Relaxed point defects in Y5Sb3Zn (P63/mcm)

Each is one defect in a periodic cell, named by the atoms that it adds and removes. Nearby atoms may have rearranged, and its site needn't be the most stable one. Unless it was free, the lattice is the bulk crystal's, which may come from another functional.

One Y vacancy (Sb18Y29Zn6, net moment 11.5 μB), relaxed in r2SCAN+rVV10:
53
Lattice="9.1293 0 -6.3484 -4.5646 7.9062 -6.3484 4.5646 7.9062 6.3484" pbc="T T T"
Zn 4.563 7.905 -9.523
Y 5.77 10.002 -7.953
Sb 7.361 12.788 -7.967
Sb 7.334 3.009 -7.944
Y 5.784 5.819 -7.898
Sb -1.06 7.902 -7.926
Y 2.164 7.904 -7.929
Y 0 5.271 -6.297
Zn 4.573 7.901 -6.348
Y 0.023 10.528 -6.348
Y 7.932 2.1 -4.799
Sb 6.273 4.847 -4.752
Y 6.982 7.894 -4.799
Sb 10.19 7.956 -4.752
Y 3.366 9.986 -4.768
Sb 6.314 10.943 -4.771
Sb 1.756 12.779 -4.771
Y 7.927 13.734 -4.768
Sb 1.735 3.044 -4.729
Y 3.353 5.815 -4.743
Y -2.147 7.902 -4.743
Sb 1.061 7.887 -4.729
Y 9.129 5.271 -3.386
Y 4.565 2.627 -3.174
Zn 4.565 7.908 -3.174
Y 0.007 10.546 -3.174
Y 9.122 10.546 -3.174
Y 4.565 13.177 -3.174
Y 0 5.271 -2.962
Sb 7.394 3.044 -1.619
Sb 2.856 4.847 -1.596
Y 5.777 5.815 -1.605
Sb 8.069 7.887 -1.619
Y 11.277 7.902 -1.605
Sb -1.061 7.956 -1.596
Y 5.764 9.986 -1.581
Sb 2.816 10.943 -1.578
Sb 7.373 12.779 -1.578
Y 1.202 13.734 -1.581
Y 1.198 2.1 -1.549
Y 2.147 7.894 -1.549
Y 9.129 5.271 -0.051
Zn 0 0.01 0
Zn 4.556 7.901 0
Y 9.106 10.528 0
Y 0 10.568 0
Y 3.345 5.819 1.549
Sb 1.795 3.009 1.596
Y 6.966 7.904 1.581
Sb 10.189 7.902 1.578
Y 3.36 10.002 1.605
Sb 1.769 12.788 1.619
Zn 4.566 7.905 3.174

One Zn vacancy (Sb18Y30Zn5, net moment 12.8 μB), relaxed in r2SCAN+rVV10:
53
Lattice="9.1293 0 -6.3484 -4.5646 7.9062 -6.3484 4.5646 7.9062 6.3484" pbc="T T T"
Zn 4.565 7.906 -9.337
Sb 7.382 3.027 -7.941
Y 5.791 5.782 -7.917
Sb -1.069 7.906 -7.941
Y 2.112 7.906 -7.917
Y 5.791 10.03 -7.917
Sb 7.382 12.785 -7.941
Zn 4.565 7.906 -6.412
Y 4.575 2.629 -6.348
Y -0.011 5.277 -6.348
Y 7.975 1.999 -4.772
Sb 1.748 3.028 -4.766
Sb 6.335 4.839 -4.756
Y 3.366 5.831 -4.751
Y -2.257 7.906 -4.772
Sb 1.023 7.906 -4.756
Y 6.961 7.906 -4.751
Sb 10.198 7.906 -4.766
Y 3.366 9.982 -4.751
Sb 6.335 10.973 -4.756
Sb 1.748 12.785 -4.766
Y 7.975 13.814 -4.772
Y 4.565 2.64 -3.174
Y 0.004 5.273 -3.174
Y 9.126 5.273 -3.174
Zn 4.565 7.906 -3.174
Y 0.004 10.539 -3.174
Y 9.126 10.539 -3.174
Y 4.565 13.173 -3.174
Y 1.154 1.999 -1.576
Sb 7.381 3.028 -1.582
Sb 2.794 4.839 -1.592
Y 5.763 5.831 -1.597
Sb -1.069 7.906 -1.582
Y 2.168 7.906 -1.597
Sb 8.106 7.906 -1.592
Y 11.386 7.906 -1.576
Y 5.763 9.982 -1.597
Sb 2.794 10.973 -1.592
Sb 7.381 12.785 -1.582
Y 1.154 13.814 -1.576
Y 4.554 2.629 0
Y 0 5.259 0
Y 9.14 5.277 0
Y 0 10.554 0
Zn 4.565 7.906 0.064
Sb 1.748 3.027 1.592
Y 3.338 5.782 1.569
Y 7.018 7.906 1.569
Sb 10.199 7.906 1.592
Y 3.338 10.03 1.569
Sb 1.748 12.785 1.592
Zn 4.565 7.906 2.988

One Sb vacancy (Sb17Y30Zn6, net moment 11.6 μB), relaxed in r2SCAN+rVV10:
53
Lattice="9.1293 0 -6.3484 -4.5646 7.9062 -6.3484 4.5646 7.9062 6.3484" pbc="T T T"
Zn 4.629 7.906 -12.58
Zn 4.645 7.906 -9.71
Y 2.215 7.906 -8.077
Y 5.748 5.879 -7.952
Y 5.748 9.934 -7.952
Sb 7.351 3.041 -7.933
Sb -0.983 7.906 -7.88
Sb 7.351 12.772 -7.933
Y 4.533 2.658 -6.353
Y 9.113 5.249 -6.347
Zn 4.463 7.906 -6.271
Y 9.113 10.563 -6.347
Y 7.888 2.122 -4.784
Sb 1.72 3.005 -4.762
Sb 6.252 4.911 -4.777
Y 3.227 5.84 -4.773
Y -1.954 7.906 -4.774
Y 6.961 7.906 -4.775
Y 3.227 9.972 -4.773
Sb 6.252 10.902 -4.777
Sb 1.72 12.807 -4.762
Y 7.888 13.691 -4.784
Sb 10.155 7.906 -4.726
Zn 4.44 7.906 -3.252
Y 4.542 2.66 -3.185
Y 9.11 5.254 -3.184
Y 9.11 10.559 -3.184
Y 4.542 13.152 -3.185
Y -0.01 5.225 -3.147
Y -0.01 10.587 -3.147
Sb -0.995 7.906 -1.657
Y 1.193 2.052 -1.575
Sb 7.357 3.045 -1.622
Sb 2.795 4.876 -1.574
Y 5.761 5.87 -1.599
Sb 8.094 7.906 -1.588
Y 11.324 7.906 -1.574
Y 5.761 9.943 -1.599
Sb 2.795 10.936 -1.574
Sb 7.357 12.767 -1.622
Y 1.193 13.761 -1.575
Y 2.164 7.906 -1.473
Y 4.562 2.683 -0.039
Y 9.097 5.248 -0.005
Y 4.562 13.129 -0.039
Zn 4.581 7.906 0.078
Sb 10.186 7.906 1.548
Sb 1.744 3.009 1.584
Y 3.318 5.822 1.6
Y 7.01 7.906 1.599
Y 3.318 9.99 1.6
Sb 1.744 12.803 1.584
Zn 4.577 7.906 3.131
